Relaxed structures: Fm-3m SrF2(110) on P63/mmc MoSe2(0001)

4 cells of SrF2(110) on 10 of MoSe2(0001), with [001] along [1-100]; the film is strained by +1.3% and −0.7% in the plane and −0.2% along its normal. The learned potential PET-MAD placed the film on the substrate, for up to three pairs of terminations. DFT then relaxed up to 6 Å on each side of the interface, with the rest of the substrate held and the rest of the film rigid, and the same atoms of each slab alone.

The interface (72 F, 40 Mo, 80 Se and 36 Sr atoms), relaxed in r2SCAN+rVV10:
228
Lattice="0 5.733 0 -16.5498 0 0 0 0 56" pbc="T T F"
Se -14.89 0.955 6.835
Se -11.58 0.955 6.835
Se -8.27 0.955 6.835
Se -4.96 0.955 6.835
Se -1.65 0.955 6.835
Se -16.545 3.822 6.835
Se -13.235 3.822 6.835
Se -9.925 3.822 6.835
Se -6.615 3.822 6.835
Se -3.305 3.822 6.835
Mo -16.547 1.91 8.49
Mo -13.237 1.91 8.49
Mo -9.927 1.91 8.49
Mo -6.617 1.91 8.49
Mo -3.307 1.91 8.49
Mo -14.892 4.777 8.49
Mo -11.582 4.777 8.49
Mo -8.272 4.777 8.49
Mo -4.962 4.777 8.49
Mo -1.652 4.777 8.49
Se -14.892 0.954 10.139
Se -11.582 0.954 10.139
Se -8.273 0.954 10.139
Se -4.963 0.954 10.139
Se -1.653 0.954 10.139
Se -16.547 3.821 10.139
Se -13.237 3.821 10.139
Se -9.928 3.821 10.139
Se -6.617 3.821 10.139
Se -3.308 3.821 10.139
Se -13.24 1.911 13.424
Se -9.93 1.911 13.424
Se -6.62 1.911 13.424
Se -3.31 1.911 13.424
Se 0 1.911 13.424
Se -14.895 4.777 13.424
Se -11.585 4.777 13.424
Se -8.275 4.777 13.424
Se -4.965 4.777 13.424
Se -1.655 4.777 13.424
Mo -14.895 0.956 15.083
Mo -11.585 0.956 15.083
Mo -8.275 0.956 15.083
Mo -4.965 0.956 15.083
Mo -1.655 0.956 15.083
Mo -13.24 3.822 15.083
Mo -9.93 3.822 15.083
Mo -6.62 3.822 15.083
Mo -3.31 3.822 15.083
Mo 0 3.822 15.083
Se -13.24 1.911 16.742
Se -9.93 1.911 16.742
Se -6.62 1.911 16.742
Se -3.31 1.911 16.742
Se 0 1.911 16.742
Se -14.895 4.777 16.742
Se -11.585 4.777 16.742
Se -8.275 4.777 16.742
Se -4.965 4.777 16.742
Se -1.655 4.777 16.742
Se -14.895 0.956 19.987
Se -11.585 0.956 19.987
Se -8.275 0.956 19.987
Se -4.965 0.956 19.987
Se -1.655 0.956 19.987
Se -13.24 3.822 19.987
Se -9.93 3.822 19.987
Se -6.62 3.822 19.987
Se -3.31 3.822 19.987
Se 0 3.822 19.987
Mo -13.24 1.911 21.646
Mo -9.93 1.911 21.646
Mo -6.62 1.911 21.646
Mo -3.31 1.911 21.646
Mo 0 1.911 21.646
Mo -14.895 4.777 21.646
Mo -11.585 4.777 21.646
Mo -8.275 4.777 21.646
Mo -4.965 4.777 21.646
Mo -1.655 4.777 21.646
Se -14.895 0.956 23.305
Se -11.585 0.956 23.305
Se -8.275 0.956 23.305
Se -4.965 0.956 23.305
Se -1.655 0.956 23.305
Se -13.24 3.822 23.305
Se -9.93 3.822 23.305
Se -6.62 3.822 23.305
Se -3.31 3.822 23.305
Se 0 3.822 23.305
Se -9.938 1.914 26.529
Se -6.617 1.913 26.528
Se -11.597 4.782 26.547
Se -8.278 4.779 26.537
Se -4.957 4.782 26.547
Se -13.251 1.916 26.551
Se -3.303 1.916 26.55
Se -0.002 1.914 26.562
Se -14.902 4.785 26.559
Se -1.651 4.785 26.559
Mo -14.896 0.965 28.22
Mo -11.585 0.97 28.2
Mo -8.277 0.973 28.185
Mo -4.969 0.97 28.199
Mo -1.658 0.966 28.22
Mo -13.248 3.819 28.208
Mo -9.935 3.813 28.189
Mo -6.62 3.812 28.188
Mo -3.306 3.818 28.207
Mo -0.002 3.821 28.215
Se -11.578 4.783 29.836
Se -8.276 4.782 29.816
Se -4.977 4.783 29.834
Se -13.235 1.914 29.878
Se -9.926 1.915 29.861
Se -6.628 1.915 29.861
Se -3.32 1.914 29.877
Se -0.003 1.913 29.887
Se -14.895 4.784 29.864
Se -1.66 4.784 29.863
F -14.507 0.259 32.912
F -10.37 0.257 32.911
F -6.239 0.257 32.911
F -2.103 0.259 32.912
F -14.511 3.27 32.898
F -10.374 3.277 32.918
F -6.235 3.277 32.919
F -2.098 3.271 32.899
Sr -12.445 4.629 33.04
Sr -4.164 4.629 33.043
Sr -0.029 4.629 33.01
Sr -8.305 4.629 33.067
F -0.03 0.336 34.935
Sr -14.514 1.763 34.855
Sr -10.377 1.762 34.864
Sr -6.233 1.761 34.864
Sr -2.094 1.763 34.856
F -0.029 3.188 34.934
F -12.443 0.342 34.952
F -8.305 0.347 34.966
F -4.166 0.342 34.953
F -12.446 3.181 34.951
F -8.305 3.174 34.967
F -4.163 3.18 34.953
F -14.513 0.323 36.946
F -2.096 0.323 36.946
F -14.514 3.202 36.946
F -10.377 3.202 36.95
F -2.095 3.202 36.946
F -10.376 0.32 36.951
F -6.234 0.32 36.951
F -6.233 3.202 36.95
Sr -12.445 4.628 36.976
Sr -8.305 4.628 36.982
Sr -4.164 4.628 36.977
Sr -0.03 4.629 36.969
F -12.442 0.338 38.983
F -8.304 0.338 38.983
F -4.167 0.338 38.983
F -0.029 0.338 38.983
Sr -14.511 1.762 38.984
Sr -10.373 1.762 38.984
Sr -6.236 1.762 38.984
Sr -2.098 1.762 38.984
F -12.442 3.186 38.984
F -8.305 3.186 38.984
F -4.167 3.186 38.984
F -0.03 3.186 38.984
F -14.511 0.319 41.021
F -10.373 0.319 41.021
F -6.236 0.319 41.021
F -2.098 0.319 41.021
F -14.511 3.205 41.021
F -10.373 3.205 41.021
F -6.236 3.205 41.021
F -2.098 3.205 41.021
Sr -12.442 4.629 41.021
Sr -8.305 4.629 41.021
Sr -4.167 4.629 41.021
Sr -0.03 4.629 41.021
F -12.442 0.338 43.058
F -8.304 0.338 43.058
F -4.167 0.338 43.058
F -0.029 0.338 43.058
Sr -14.511 1.762 43.058
Sr -10.373 1.762 43.058
Sr -6.236 1.762 43.058
Sr -2.098 1.762 43.058
F -12.442 3.186 43.058
F -8.305 3.186 43.058
F -4.167 3.186 43.058
F -0.03 3.186 43.058
F -14.51 0.323 45.107
F -10.373 0.323 45.107
F -6.235 0.323 45.107
F -2.098 0.323 45.107
F -14.51 3.199 45.108
F -10.372 3.199 45.108
F -6.235 3.199 45.108
F -2.098 3.199 45.108
Sr -12.443 4.629 45.073
Sr -8.305 4.629 45.073
Sr -4.168 4.629 45.073
Sr -0.03 4.629 45.073
F -12.441 0.341 47.105
F -8.304 0.341 47.105
F -4.167 0.341 47.105
F -0.029 0.341 47.105
F -12.442 3.183 47.107
F -8.304 3.183 47.107
F -4.167 3.183 47.107
F -0.029 3.183 47.107
Sr -14.512 1.762 47.19
Sr -10.375 1.762 47.19
Sr -6.237 1.762 47.19
Sr -2.1 1.762 47.19
Sr -12.442 4.628 49.011
Sr -8.305 4.628 49.011
Sr -4.167 4.628 49.011
Sr -0.03 4.628 49.011
F -14.509 0.234 49.133
F -10.372 0.234 49.133
F -6.235 0.234 49.133
F -2.097 0.234 49.133
F -14.509 3.288 49.14
F -10.372 3.288 49.14
F -6.234 3.288 49.14
F -2.097 3.288 49.14

The strained slab of Fm-3m SrF2(110) alone (72 F and 36 Sr atoms), relaxed in r2SCAN+rVV10:
108
Lattice="0 5.733 0 -16.5498 0 0 0 0 30.24" pbc="T T F"
F -14.509 0.233 7.007
F -10.373 0.235 7.005
F -6.236 0.235 7.006
F -2.097 0.233 7.006
F -14.509 3.286 7
F -10.372 3.288 7.001
F -6.234 3.289 7.001
F -2.099 3.287 7.001
Sr -12.442 4.627 7.13
Sr -8.304 4.629 7.129
Sr -4.167 4.63 7.13
Sr -0.03 4.628 7.13
Sr -14.512 1.763 8.948
Sr -10.374 1.762 8.948
Sr -6.238 1.764 8.948
Sr -2.1 1.762 8.948
F -12.442 0.343 9.035
F -8.304 0.342 9.035
F -4.168 0.341 9.035
F -0.03 0.342 9.034
F -12.443 3.184 9.034
F -8.305 3.183 9.033
F -4.168 3.184 9.033
F -0.03 3.183 9.034
F -14.513 0.323 11.036
F -10.372 0.321 11.036
F -6.236 0.323 11.036
F -2.099 0.322 11.036
F -14.511 3.201 11.036
F -10.373 3.2 11.036
F -6.238 3.201 11.035
F -2.099 3.199 11.037
Sr -12.441 4.628 11.07
Sr -8.304 4.627 11.069
Sr -4.168 4.628 11.069
Sr -0.031 4.628 11.07
F -12.442 0.338 13.084
F -8.305 0.338 13.084
F -4.167 0.338 13.084
F -0.03 0.338 13.084
Sr -14.511 1.762 13.084
Sr -10.374 1.762 13.084
Sr -6.236 1.762 13.084
Sr -2.099 1.762 13.084
F -12.442 3.186 13.084
F -8.305 3.186 13.084
F -4.167 3.186 13.084
F -0.03 3.186 13.084
F -14.511 0.32 15.121
F -10.374 0.32 15.121
F -6.236 0.32 15.121
F -2.099 0.32 15.121
F -14.511 3.205 15.121
F -10.374 3.205 15.121
F -6.236 3.205 15.121
F -2.099 3.205 15.121
Sr -12.442 4.629 15.121
Sr -8.305 4.629 15.121
Sr -4.167 4.629 15.121
Sr -0.03 4.629 15.121
F -12.442 0.338 17.158
F -8.305 0.338 17.158
F -4.167 0.338 17.158
F -0.03 0.338 17.158
Sr -14.511 1.762 17.158
Sr -10.374 1.762 17.158
Sr -6.236 1.762 17.158
Sr -2.099 1.762 17.158
F -12.442 3.186 17.158
F -8.305 3.186 17.158
F -4.167 3.186 17.158
F -0.03 3.186 17.158
F -14.511 0.323 19.207
F -10.373 0.323 19.207
F -6.236 0.323 19.207
F -2.098 0.323 19.207
F -14.51 3.199 19.209
F -10.373 3.199 19.209
F -6.235 3.199 19.209
F -2.098 3.199 19.209
Sr -12.443 4.629 19.173
Sr -8.306 4.629 19.173
Sr -4.168 4.629 19.173
Sr -0.031 4.629 19.173
F -12.442 0.341 21.205
F -8.304 0.341 21.205
F -4.167 0.341 21.205
F -0.029 0.341 21.205
F -12.442 3.183 21.207
F -8.305 3.183 21.207
F -4.167 3.183 21.207
F -0.03 3.183 21.207
Sr -14.513 1.762 21.29
Sr -10.375 1.762 21.29
Sr -6.238 1.762 21.29
Sr -2.1 1.762 21.29
Sr -12.443 4.628 23.111
Sr -8.305 4.628 23.111
Sr -4.167 4.628 23.111
Sr -0.03 4.628 23.111
F -14.51 0.234 23.233
F -10.373 0.234 23.233
F -6.235 0.234 23.233
F -2.098 0.234 23.233
F -14.51 3.288 23.24
F -10.372 3.288 23.24
F -6.235 3.288 23.24
F -2.097 3.288 23.24
